Relaxed structures: AlP/AlAs0.25P0.75 on AlP(001)

Each layer is strained to the substrate's lattice, and an alloy is one quasirandom cell.

Bulk AlAs0.25P0.75, strained in its (001) plane (16 Al, 4 As and 12 P atoms), relaxed in r2SCAN+rVV10:
32
Lattice="7.7259 0 0 0 7.7259 0 0 0 11.1208" pbc="T T T"
Al 3.865 3.913 0.721
Al 7.724 3.906 0.729
Al 3.904 7.677 0.684
Al 7.684 7.683 0.693
P 1.938 3.885 2.096
P 5.788 3.884 2.097
As 1.937 7.706 2.097
P 5.788 7.705 2.099
Al 5.754 1.933 3.443
Al 1.973 1.974 3.479
Al 1.933 5.755 3.532
Al 5.792 5.792 3.496
P 3.872 1.938 4.878
As 7.717 1.937 4.877
P 3.871 5.788 4.877
P 7.717 5.788 4.875
Al 3.863 7.717 6.245
Al 3.869 3.872 6.253
Al 7.72 3.909 6.289
Al 0 7.678 6.281
P 1.94 3.886 7.634
P 5.786 3.886 7.634
P 1.94 7.702 7.634
P 5.786 7.702 7.633
Al 1.931 1.931 8.964
Al 5.794 1.937 8.955
Al 1.937 5.794 9.045
Al 5.788 5.788 9.037
As 3.869 1.94 10.416
As 7.72 1.94 10.416
P 3.869 5.786 10.413
P 7.72 5.785 10.413

A superlattice of the two layers (48 Al, 6 As and 42 P atoms), relaxed in r2SCAN:
96
Lattice="7.7258 0 0 0 7.7258 0 0 0 33.0703" pbc="T T T"
Al 3.864 0.002 0.668
Al 3.873 3.861 0.683
Al 7.716 3.898 0.72
Al 0 7.69 0.705
P 1.942 3.867 2.056
P 5.785 3.867 2.075
P 1.941 7.721 2.053
P 5.785 7.721 2.056
Al 1.933 1.931 3.418
Al 5.793 1.927 3.425
Al 1.941 5.795 3.427
Al 5.785 5.798 3.434
P 0.002 1.93 4.786
P 3.861 1.93 4.79
P 0.002 5.795 4.786
P 3.861 5.796 4.804
Al 0.001 0 6.155
Al 3.862 0.003 6.162
Al 0 3.863 6.153
Al 3.863 3.86 6.16
P 1.93 0 7.523
P 5.796 0 7.523
P 1.93 3.862 7.523
P 5.796 3.862 7.523
Al 1.931 1.93 8.889
Al 5.795 1.931 8.89
Al 1.931 5.795 8.888
Al 5.795 5.794 8.889
P 0.001 1.93 10.254
P 3.862 1.93 10.255
P 0.001 5.796 10.255
P 3.862 5.796 10.255
Al 0.001 0.001 11.623
Al 3.862 0 11.625
Al 0.004 3.862 11.617
Al 3.859 3.862 11.618
P 1.93 0.002 12.994
P 5.796 0.002 12.99
P 1.93 3.861 12.991
P 5.796 3.861 12.972
Al 5.795 1.941 14.35
Al 5.799 5.784 14.34
Al 1.931 1.932 14.365
Al 1.927 5.793 14.355
P 3.871 1.941 15.722
P 7.718 1.941 15.725
P 3.871 5.784 15.705
P 7.718 5.784 15.724
Al 7.683 0.001 17.073
Al 3.866 3.872 17.096
Al 7.723 3.862 17.112
Al 3.904 7.717 17.058
P 1.939 3.87 18.474
P 5.786 3.869 18.476
As 1.938 7.721 18.473
P 5.786 7.72 18.476
Al 5.752 1.933 19.835
Al 1.974 1.973 19.87
Al 1.934 5.756 19.895
Al 5.791 5.793 19.86
P 3.871 5.789 21.245
P 7.718 5.788 21.243
P 3.872 1.938 21.267
As 7.718 1.937 21.263
Al 3.869 3.876 22.631
Al 3.863 7.713 22.623
Al 7.72 3.913 22.666
Al 0 7.675 22.658
P 1.939 3.888 24.012
P 5.786 3.888 24.011
P 1.939 7.701 24.011
P 5.786 7.701 24.011
Al 1.931 1.931 25.34
Al 5.794 1.937 25.332
Al 1.937 5.795 25.423
Al 5.789 5.789 25.415
As 3.868 1.94 26.794
As 7.72 1.94 26.794
P 3.869 5.786 26.789
P 7.72 5.786 26.791
Al 3.865 3.914 28.218
Al 7.724 3.907 28.226
Al 3.903 7.676 28.183
Al 7.685 7.683 28.191
P 1.938 3.889 29.594
P 5.788 3.887 29.593
As 1.937 7.703 29.597
P 5.788 7.702 29.596
Al 5.754 1.934 30.932
Al 1.974 1.975 30.97
Al 1.933 5.754 31.038
Al 5.793 5.791 30.999
P 3.874 1.94 32.364
As 7.717 1.939 32.362
P 3.873 5.787 32.384
P 7.716 5.786 32.385
